Relaxed surfaces of Fe3H3P2O11 (Pbcn)

Miller indices refer to the conventional cell with roughly a = 8.1 Å, b = 9.6 Å, c = 9.9 Å. A slab's termination, or an adsorbate's site, needn't be the most stable one. Unless it was free, the lattice is the bulk crystal's, which may come from another functional.

A (001) slab with O2H added as an adsorbate (24 Fe, 25 H, 90 O and 16 P atoms, net moment 1 μB), relaxed in r2SCAN+U with the first 48 atoms held:
155
Lattice="-2.0929 12.3104 0 -12.4874 0 0 0 0 24.0614" pbc="T T F"
O -2.923 2.4 5.625
O -10.217 8.566 5.625
H -5.2 0.795 5.716
H -12.501 6.966 5.709
H -9.383 8.201 5.948
H -2.085 2.042 5.95
H -7.681 4.596 5.952
H -2.485 10.755 5.954
O -4.828 4.682 6.116
O -12.123 10.848 6.123
O -11.32 3.891 6.374
O -6.127 10.051 6.373
O -5.46 1.281 6.507
O -12.759 7.448 6.504
O -8.224 5.017 6.628
O -3.031 11.174 6.63
Fe -4.23 2.774 6.808
Fe -11.525 8.937 6.81
O -8.073 0.051 7.023
O -2.877 6.203 7.016
O -12.689 1.762 7.083
O -7.493 7.919 7.081
P -4.185 5.46 7.267
P -11.475 11.621 7.274
P -12.261 3.195 7.404
P -7.066 9.351 7.403
Fe -9.747 4.198 7.543
Fe -4.552 10.354 7.542
O -1.002 4.046 7.77
O -8.294 10.203 7.77
O -10.391 0.303 7.941
O -5.196 6.453 7.929
Fe -6.347 0.192 8.01
Fe -1.153 6.352 8.005
Fe -7.251 6.152 8.067
Fe -14.547 12.309 8.072
O -3.916 4.234 8.22
O -11.207 10.393 8.224
O -3.034 1.906 8.467
O -10.328 8.064 8.464
O -8.733 2.804 8.6
O -11.233 3.203 8.595
O -3.537 8.96 8.6
O -6.035 9.358 8.591
O -9.352 5.77 8.671
O -4.152 11.923 8.675
O -6.358 1.991 8.795
O -13.65 8.145 8.801
O -11.802 6.013 8.676
O -6.603 12.169 8.703
O -6.824 4.44 8.914
O -14.114 10.595 8.92
P -3.24 0.538 9.149
P -10.537 6.691 9.135
P -7.326 3.058 9.277
P -2.131 9.214 9.28
Fe -2.428 3.679 9.4
Fe -9.722 9.829 9.41
Fe -10.32 1.774 9.611
O -1.981 5.542 9.626
Fe -5.116 7.917 9.63
O -9.264 11.692 9.634
O -12.081 0.951 9.755
O -6.876 7.107 9.751
H -12.739 1.572 10.137
H -9.913 12.211 10.143
H -2.622 6.054 10.154
H -7.535 7.711 10.156
H -4.699 3.875 10.522
H -11.986 9.979 10.531
O -3.124 0.66 10.682
O -1.218 2.881 10.739
O -3.923 3.316 10.66
O -10.434 6.797 10.669
O -11.201 9.434 10.667
O -7.473 2.914 10.807
O -8.524 9.032 10.767
O -2.287 9.073 10.812
O -9.307 0.652 10.856
O -10.165 3.268 10.884
O -4.108 6.791 10.898
O -4.983 9.414 10.908
H -10.956 3.811 10.995
H -5.768 9.969 10.996
H -6.5 1.61 11.442
H -8.965 6.082 11.413
H -1.335 7.75 11.425
H -3.761 12.212 11.431
O -5.836 1.009 11.843
O -13.172 7.128 11.815
Fe -4.081 1.848 11.934
O -8.29 5.578 11.903
Fe -11.401 7.932 11.94
O -3.107 11.695 11.938
Fe -8.698 3.7 12.139
Fe -3.517 9.806 12.16
P -1.09 3.05 12.272
P -8.385 9.226 12.295
P -9.472 0.541 12.383
P -4.295 6.649 12.43
O -13.089 4.439 12.622
O -7.907 10.624 12.622
O -12.606 1.99 12.789
O -5.622 6.028 12.773
O -7.413 8.183 12.824
O -12.851 12.154 12.76
O -2.491 2.787 12.933
O -10.401 11.936 12.896
O -3.164 5.719 12.976
O -9.795 8.966 12.97
O -12.285 9.372 12.968
O -9.313 1.905 13.073
O -4.938 3.208 13.074
O -4.099 8.037 13.104
O -10.2 4.233 13.311
O -4.964 10.374 13.379
Fe -6.221 0.031 13.508
Fe -0.06 0.139 13.481
Fe -1.061 6.15 13.486
Fe -7.422 6.343 13.529
O -11.471 6.458 13.615
O -4.18 0.266 13.684
O -7.293 4.046 13.698
O -2.05 10.247 13.78
Fe -10.787 10.358 14.021
P -6.066 3.241 14.171
Fe -3.476 4.105 14.247
P -13.315 9.378 14.155
P -10.465 5.454 14.271
P -5.289 11.568 14.337
O -6.488 1.803 14.498
O -9.153 6.185 14.53
O -13.76 7.958 14.479
O -1.87 0.018 14.619
Fe -10.543 2.761 14.702
Fe -5.285 8.858 14.753
O -9.273 11.187 14.941
O -11.713 1.187 15.023
O -1.922 5.09 14.967
O -6.493 7.355 15.057
O -5.254 4.034 15.224
O -12.377 10.091 15.18
H -1.835 1.242 15.379
O -11.123 4.667 15.41
O -5.914 10.778 15.481
H -8.386 2.052 15.563
O -3.085 2.614 15.601
H -1.342 4.679 15.62
H -3.124 8.179 15.603
H -8.722 10.766 15.611
H -11.334 0.673 15.747
O -1.838 2.235 15.749
H -6.197 6.82 15.804
O -9.236 2.38 15.887
O -3.961 8.534 15.932

A (001) slab with O2H added as an adsorbate (24 Fe, 25 H, 90 O and 16 P atoms, net moment 1 μB), relaxed in r2SCAN+U with the first 48 atoms held:
155
Lattice="-2.0929 12.3104 0 -12.4874 0 0 0 0 24.0614" pbc="T T F"
O -2.923 2.4 5.625
O -10.217 8.566 5.625
H -5.2 0.795 5.716
H -12.501 6.966 5.709
H -9.383 8.201 5.948
H -2.085 2.042 5.95
H -7.681 4.596 5.952
H -2.485 10.755 5.954
O -4.828 4.682 6.116
O -12.123 10.848 6.123
O -11.32 3.891 6.374
O -6.127 10.051 6.373
O -5.46 1.281 6.507
O -12.759 7.448 6.504
O -8.224 5.017 6.628
O -3.031 11.174 6.63
Fe -4.23 2.774 6.808
Fe -11.525 8.937 6.81
O -8.073 0.051 7.023
O -2.877 6.203 7.016
O -12.689 1.762 7.083
O -7.493 7.919 7.081
P -4.185 5.46 7.267
P -11.475 11.621 7.274
P -12.261 3.195 7.404
P -7.066 9.351 7.403
Fe -9.747 4.198 7.543
Fe -4.552 10.354 7.542
O -1.002 4.046 7.77
O -8.294 10.203 7.77
O -10.391 0.303 7.941
O -5.196 6.453 7.929
Fe -6.347 0.192 8.01
Fe -1.153 6.352 8.005
Fe -7.251 6.152 8.067
Fe -14.547 12.309 8.072
O -3.916 4.234 8.22
O -11.207 10.393 8.224
O -3.034 1.906 8.467
O -10.328 8.064 8.464
O -8.733 2.804 8.6
O -11.233 3.203 8.595
O -3.537 8.96 8.6
O -6.035 9.358 8.591
O -9.352 5.77 8.671
O -4.152 11.923 8.675
O -6.358 1.991 8.795
O -13.65 8.145 8.801
O -11.803 6.016 8.69
O -6.604 12.171 8.709
O -6.825 4.44 8.92
O -14.116 10.595 8.923
P -3.239 0.537 9.15
P -10.533 6.693 9.139
P -7.327 3.057 9.277
P -2.131 9.213 9.281
Fe -2.438 3.682 9.403
Fe -9.722 9.836 9.399
Fe -10.326 1.778 9.627
O -1.991 5.547 9.627
Fe -5.117 7.927 9.642
O -9.274 11.702 9.636
O -6.879 7.111 9.749
O -12.086 0.956 9.751
H -12.743 1.578 10.131
H -7.538 7.724 10.138
H -9.925 12.216 10.148
H -2.632 6.058 10.154
H -4.706 3.841 10.536
H -11.985 9.981 10.521
O -3.114 0.655 10.682
O -1.216 2.897 10.727
O -3.918 3.303 10.686
O -10.413 6.801 10.672
O -8.521 9.044 10.743
O -11.195 9.445 10.663
O -7.471 2.906 10.808
O -2.281 9.06 10.812
O -9.348 0.65 10.893
O -10.152 3.285 10.89
O -4.14 6.782 10.916
O -4.954 9.425 10.905
H -10.938 3.833 11.005
H -5.743 9.966 11.031
H -6.497 1.616 11.437
H -8.91 6.078 11.414
H -13.803 7.758 11.416
H -3.695 12.21 11.419
O -5.834 1.02 11.849
O -13.148 7.136 11.802
O -8.248 5.572 11.919
Fe -11.381 7.944 11.932
O -3.043 11.699 11.932
Fe -4.061 1.81 11.953
Fe -8.683 3.698 12.147
Fe -3.483 9.828 12.17
P -1.055 3.063 12.255
P -8.374 9.23 12.269
P -9.484 0.548 12.425
P -4.278 6.663 12.452
O -13.062 4.454 12.604
O -7.884 10.624 12.597
O -12.563 2.003 12.738
O -7.393 8.182 12.77
O -2.452 2.792 12.939
O -5.58 6.019 12.863
O -10.394 11.944 12.909
O -12.848 12.175 12.862
O -3.123 5.738 12.964
O -9.775 8.973 12.957
O -12.273 9.374 12.967
O -9.291 1.92 13.099
O -4.908 3.196 13.122
O -4.077 8.048 13.115
O -10.169 4.254 13.324
O -4.971 10.384 13.343
Fe -6.204 0.004 13.495
Fe -0.106 0.205 13.544
Fe -13.508 6.17 13.475
Fe -7.403 6.385 13.532
O -11.436 6.478 13.608
O -4.153 0.295 13.65
O -7.262 4.019 13.72
O -2.046 10.215 13.792
Fe -10.787 10.36 14.02
P -6.061 3.197 14.189
Fe -3.406 4.104 14.163
P -13.303 9.367 14.157
P -10.433 5.481 14.275
P -5.229 11.61 14.301
O -1.825 0.04 14.537
O -6.462 1.76 14.523
O -9.119 6.212 14.533
O -13.728 7.936 14.478
Fe -10.491 2.795 14.734
Fe -5.263 8.919 14.758
O -9.247 11.161 14.931
O -11.721 1.306 15.044
O -1.879 5.081 14.952
O -6.523 7.452 15.057
O -12.361 10.066 15.186
O -5.26 3.945 15.307
O -11.086 4.709 15.425
O -5.86 10.832 15.458
H -8.373 2.024 15.603
H -1.285 4.668 15.591
H -3.122 8.19 15.616
H -8.688 10.719 15.581
O -2.877 2.755 15.773
H -6.273 6.956 15.845
H -11.502 0.842 15.861
O -9.176 2.455 15.926
O -3.964 8.529 15.948
H -4.604 3.092 16.31
O -3.787 2.563 16.697

A (001) slab (24 Fe, 24 H, 88 O and 16 P atoms), relaxed in r2SCAN+U with the first 48 atoms held:
152
Lattice="-2.0929 12.3104 0 -12.4874 0 0 0 0 24.0614" pbc="T T F"
O -2.923 2.4 5.625
O -10.217 8.566 5.625
H -5.2 0.795 5.716
H -12.501 6.966 5.709
H -9.383 8.201 5.948
H -2.085 2.042 5.95
H -7.681 4.596 5.952
H -2.485 10.755 5.954
O -4.828 4.682 6.116
O -12.123 10.848 6.123
O -11.32 3.891 6.374
O -6.127 10.051 6.373
O -5.46 1.281 6.507
O -12.759 7.448 6.504
O -8.224 5.017 6.628
O -3.031 11.174 6.63
Fe -4.23 2.774 6.808
Fe -11.525 8.937 6.81
O -8.073 0.051 7.023
O -2.877 6.203 7.016
O -12.689 1.762 7.083
O -7.493 7.919 7.081
P -4.185 5.46 7.267
P -11.475 11.621 7.274
P -12.261 3.195 7.404
P -7.066 9.351 7.403
Fe -9.747 4.198 7.543
Fe -4.552 10.354 7.542
O -1.002 4.046 7.77
O -8.294 10.203 7.77
O -10.391 0.303 7.941
O -5.196 6.453 7.929
Fe -6.347 0.192 8.01
Fe -1.153 6.352 8.005
Fe -7.251 6.152 8.067
Fe -14.547 12.309 8.072
O -3.916 4.234 8.22
O -11.207 10.393 8.224
O -3.034 1.906 8.467
O -10.328 8.064 8.464
O -8.733 2.804 8.6
O -11.233 3.203 8.595
O -3.537 8.96 8.6
O -6.035 9.358 8.591
O -9.352 5.77 8.671
O -4.152 11.923 8.675
O -6.358 1.991 8.795
O -13.65 8.145 8.801
O -11.804 6.017 8.694
O -6.604 12.169 8.705
O -6.829 4.44 8.928
O -14.118 10.596 8.927
P -3.239 0.536 9.147
P -10.532 6.693 9.141
P -7.328 3.056 9.282
P -2.131 9.212 9.284
Fe -2.433 3.679 9.403
Fe -9.724 9.833 9.404
Fe -10.325 1.779 9.629
O -1.989 5.545 9.627
Fe -5.128 7.938 9.629
O -9.277 11.698 9.633
O -6.888 7.114 9.747
O -12.088 0.96 9.752
H -12.746 1.574 10.142
H -2.633 6.06 10.145
H -7.548 7.727 10.138
H -9.926 12.211 10.147
H -4.699 3.823 10.521
H -11.985 9.983 10.538
O -3.113 0.647 10.679
O -3.908 3.289 10.665
O -10.409 6.8 10.674
O -11.198 9.438 10.667
O -7.476 2.897 10.812
O -1.232 2.894 10.757
O -8.522 9.044 10.755
O -2.281 9.057 10.814
O -9.352 0.645 10.892
O -10.152 3.28 10.9
O -4.157 6.801 10.89
O -4.96 9.438 10.901
H -10.942 3.819 11.033
H -5.75 9.977 11.031
H -6.505 1.574 11.431
H -8.883 6.061 11.423
H -13.799 7.736 11.434
H -3.689 12.219 11.429
O -5.844 0.963 11.82
O -13.14 7.119 11.818
Fe -4.085 1.789 11.936
O -8.234 5.548 11.937
Fe -11.377 7.939 11.936
O -3.04 11.703 11.941
Fe -8.68 3.681 12.162
Fe -3.487 9.837 12.163
P -1.087 3.057 12.287
P -8.375 9.21 12.284
P -9.484 0.538 12.425
P -4.287 6.694 12.423
O -13.079 4.443 12.636
O -7.88 10.598 12.632
O -12.606 1.994 12.78
O -7.405 8.149 12.778
O -3.11 5.769 12.898
O -5.561 6.02 12.865
O -10.399 11.925 12.902
O -12.852 12.177 12.863
O -2.494 2.805 12.967
O -4.99 3.209 12.973
O -9.782 8.958 12.966
O -12.281 9.362 12.972
O -9.278 1.909 13.102
O -4.081 8.064 13.1
O -10.165 4.238 13.341
O -4.967 10.391 13.348
Fe -13.501 6.155 13.499
Fe -8.299 12.309 13.5
Fe -0.107 0.193 13.564
O -4.153 0.299 13.638
Fe -7.397 6.349 13.563
O -11.444 6.457 13.629
O -7.247 4.052 13.798
O -2.048 10.21 13.803
Fe -3.502 4.199 14.028
Fe -10.79 10.35 14.027
P -6.019 3.199 14.163
P -13.308 9.355 14.164
P -10.434 5.463 14.294
P -5.235 11.617 14.301
O -6.447 1.767 14.483
O -9.126 6.204 14.547
O -13.738 7.923 14.484
O -1.834 0.048 14.551
Fe -10.48 2.779 14.755
Fe -5.281 8.931 14.759
O -1.979 5.018 14.94
O -9.263 11.167 14.939
O -11.707 1.284 15.064
O -6.511 7.437 15.065
O -5.078 3.896 15.194
O -12.364 10.049 15.194
O -11.082 4.687 15.444
O -5.879 10.84 15.452
H -8.337 2.047 15.616
H -1.43 4.598 15.613
H -3.131 8.21 15.614
H -8.714 10.743 15.609
H -11.442 0.801 15.855
O -9.17 2.414 15.94
H -6.243 6.949 15.853
O -3.973 8.553 15.941
